Relaxed surfaces of YAl2N3 (Cmc21)

Miller indices refer to the conventional cell with roughly a = 10.2 Å, b = 5.8 Å, c = 5.2 Å. A slab's termination, or an adsorbate's site, needn't be the most stable one. Unless it was free, the lattice is the bulk crystal's, which may come from another functional.

A (100) slab (12 Al, 18 N and 6 Y atoms), relaxed in r2SCAN with the first 12 atoms held:
36
Lattice="5.1262 0 0 0 5.7373 0 0 0 28.7113" pbc="T T F"
N 2.411 1.656 12.713
Y 5.118 1.759 12.713
Y 2.555 3.978 12.713
N 4.974 4.082 12.713
Al 2.689 0.948 14.491
Al 0.126 4.79 14.491
N 4.558 0.79 14.679
N 1.995 4.947 14.679
N 1.995 2.078 15.81
N 4.558 3.659 15.81
Al 0.126 1.921 15.998
Al 2.689 3.816 15.998
Y 2.502 1.128 7.609
Y 5.065 4.61 7.609
N 4.931 1.101 7.677
N 2.368 4.636 7.677
Al 0.111 1.892 9.396
Al 2.674 3.846 9.396
N 2.016 2.056 9.563
N 4.58 3.682 9.563
N 4.568 0.803 10.764
N 2.004 4.934 10.764
Al 2.695 0.941 10.929
Al 0.132 4.797 10.929
Y 2.549 1.113 17.762
N 4.989 1.23 17.794
N 2.425 4.507 17.794
Y 5.112 4.624 17.762
Al 0.137 1.945 19.639
Al 2.7 3.792 19.639
N 2.009 2.059 19.764
N 4.572 3.678 19.764
Al 2.758 0.793 20.84
Al 0.195 4.944 20.84
N 4.533 0.809 20.892
N 1.97 4.928 20.892

A (110) slab (12 Al, 18 N and 6 Y atoms), relaxed in r2SCAN:
36
Lattice="5.1262 0 0 0 5.8192 0 0 0 28.6852" pbc="T T F"
Y 2.582 3.398 7.602
N 2.027 5.501 7.78
N 4.806 3.568 7.905
Al 0.249 5.29 7.999
N 4.582 0.659 9.127
Al 2.695 0.548 9.299
Al 0.117 2.411 9.342
N 2.024 2.34 9.502
N 2.417 5.287 10.902
N 4.568 3.093 10.977
Al 2.687 3.352 10.976
Y 5.094 5.297 11.032
Al 0.123 2.523 12.615
N 1.985 2.757 12.617
Y 2.544 0.592 12.913
N 4.975 0.662 13.022
N 4.537 3.562 14.006
Al 2.679 3.43 14.227
Al 0.116 5.217 14.458
N 1.974 5.086 14.679
N 2.412 2.166 15.664
Y 5.107 2.236 15.772
N 4.548 0.071 16.068
Al 2.686 0.305 16.071
Y 2.53 3.35 17.654
Al 0.124 5.295 17.71
N 2.005 5.555 17.708
N 4.98 3.36 17.783
N 4.587 0.488 19.183
Al 2.68 0.417 19.343
Al 0.132 2.28 19.386
N 2.019 2.169 19.558
Al 2.812 3.358 20.687
N 2.242 5.08 20.78
N 4.59 3.147 20.905
Y 0.019 5.249 21.083

A (010) slab (16 Al, 24 N and 8 Y atoms), relaxed in r2SCAN:
48
Lattice="5.1262 0 0 0 10.1261 0 0 0 25.1938" pbc="T T F"
N 4.546 1.923 7.719
N 4.546 8.203 7.719
Y 2.644 5.063 7.848
Al 2.851 1.732 8.186
Al 2.851 8.394 8.186
N 4.797 5.063 8.264
Y 0.072 0 8.585
N 2.396 0 8.673
Al 0.078 3.308 8.754
Al 0.078 6.819 8.754
N 1.979 3.17 8.886
N 1.979 6.956 8.886
N 4.532 3.082 10.526
N 4.532 7.044 10.526
Al 2.68 3.329 10.683
Al 2.68 6.797 10.683
Y 2.577 0 11.014
N 4.977 0 11.051
N 2.392 5.063 11.398
Y 5.104 5.063 11.444
Al 0.114 1.807 11.654
Al 0.114 8.319 11.654
N 1.974 2.015 11.797
N 1.974 8.111 11.797
N 4.537 2.015 13.397
N 4.537 8.111 13.397
Al 2.678 1.807 13.54
Al 2.678 8.319 13.54
Y 2.541 5.063 13.75
N 4.955 5.063 13.796
N 2.414 0 14.143
Y 0.014 0 14.18
Al 0.117 3.329 14.511
Al 0.117 6.797 14.511
N 1.969 3.082 14.668
N 1.969 7.044 14.668
N 4.542 3.17 16.308
N 4.542 6.956 16.308
Al 2.642 3.308 16.44
Al 2.642 6.819 16.44
N 4.959 0 16.521
Y 2.635 0 16.608
N 2.234 5.063 16.93
Al 0.288 1.732 17.007
Al 0.288 8.394 17.007
Y 0.081 5.063 17.346
N 1.983 1.923 17.475
N 1.983 8.203 17.475

A (310) slab (16 Al, 24 N and 8 Y atoms), relaxed in r2SCAN:
48
Lattice="5.1262 0 0 0 9.9848 0 0 0 25.3095" pbc="T T F"
Y 0.061 4.081 7.559
N 2.242 4.001 7.67
N 2.026 7.731 7.86
Al 0.287 7.63 8.133
N 1.998 0.856 8.225
Al 0.238 0.795 8.274
N 4.57 9.176 8.612
Al 2.642 2.506 8.734
Al 2.68 9.211 8.733
N 4.563 2.344 8.837
Y 2.584 5.87 8.837
N 4.957 5.969 8.841
N 1.99 2.845 10.5
Al 0.131 2.646 10.599
N 2.411 9.041 10.705
Al 0.118 5.793 10.804
Y 5.107 9.099 10.862
N 1.967 5.858 11.093
N 4.527 4.179 11.347
Al 2.672 4.197 11.577
Y 2.54 1.081 11.78
N 4.969 1.18 11.846
N 4.527 7.193 11.826
Al 2.663 7.474 11.752
N 2.406 3.765 13.464
Y 5.103 3.864 13.53
N 1.964 7.737 13.484
Al 0.1 7.456 13.558
Al 0.109 0.748 13.733
N 1.964 0.766 13.962
N 4.53 9.072 14.217
Y 2.544 5.83 14.447
Al 2.681 9.137 14.505
N 4.974 5.889 14.605
Al 2.694 2.299 14.71
N 4.553 2.1 14.809
N 2 2.601 16.473
N 2.394 8.96 16.468
Y 0.021 9.06 16.472
Al 0.079 2.439 16.576
Al 0.117 5.719 16.576
N 2.007 5.754 16.698
Al 2.801 4.15 17.035
N 4.561 4.089 17.084
Al 2.85 7.3 17.176
N 4.589 7.199 17.449
N 4.805 0.944 17.639
Y 2.624 0.864 17.75

A (100) slab (24 Al, 36 N and 12 Y atoms), relaxed in r2SCAN:
72
Lattice="5.1262 0 0 0 11.4745 0 0 0 30.4892" pbc="T T F"
Y 2.53 1.07 7.581
Y 5.096 10.36 7.566
N 4.892 1.004 7.717
N 2.328 10.428 7.713
Al 0.093 1.823 9.4
Al 2.663 9.602 9.392
N 1.997 1.947 9.548
N 4.569 9.475 9.527
N 1.993 7.913 9.741
N 4.546 3.507 9.767
Al 2.78 3.57 9.773
Al 0.226 7.852 9.764
N 1.993 4.903 10.673
N 4.568 6.523 10.679
N 4.579 0.762 10.847
Al 0.14 4.791 10.837
Al 2.707 6.631 10.82
N 2.025 10.662 10.849
Al 2.705 0.907 10.999
Al 0.145 10.522 10.976
N 2.406 1.85 12.693
Y 5.105 1.946 12.668
N 2.451 7.097 12.708
Y 2.538 9.494 12.678
N 4.974 9.606 12.657
Y 2.547 4.18 12.79
N 5 4.308 12.756
Y 5.112 7.242 12.793
Al 2.694 1.005 14.445
Al 0.123 10.544 14.358
Al 2.676 6.618 14.54
N 2.002 10.72 14.548
N 4.585 0.837 14.583
Al 0.12 4.753 14.618
N 1.968 4.914 14.822
N 4.51 6.461 14.835
N 1.947 7.882 15.654
N 4.531 9.429 15.667
N 2.022 2.032 15.906
N 4.565 3.623 15.941
Al 0.113 7.725 15.949
Al 2.683 9.59 15.871
Al 0.131 1.864 16.045
Al 2.686 3.799 16.131
Y 2.549 7.101 17.696
N 2.437 10.035 17.734
Y 5.11 10.164 17.699
Y 2.542 0.923 17.821
N 4.969 1.019 17.796
N 2.411 4.737 17.833
Y 5.101 4.85 17.811
N 5.014 7.246 17.781
Al 0.142 1.962 19.49
Al 2.708 3.821 19.513
N 2.016 2.107 19.642
N 4.588 3.681 19.64
Al 0.144 7.712 19.669
Al 2.703 9.553 19.652
N 2.005 7.82 19.81
N 4.556 9.44 19.816
N 4.556 6.43 20.748
Al 2.789 6.491 20.725
Al 0.217 10.773 20.716
N 1.983 10.836 20.723
N 4.56 0.922 20.942
N 2.006 4.868 20.962
Al 2.656 1.046 21.089
Al 0.1 4.741 21.097
N 2.329 1.865 22.772
N 4.891 3.915 22.776
Y 5.093 1.798 22.909
Y 2.533 3.983 22.923
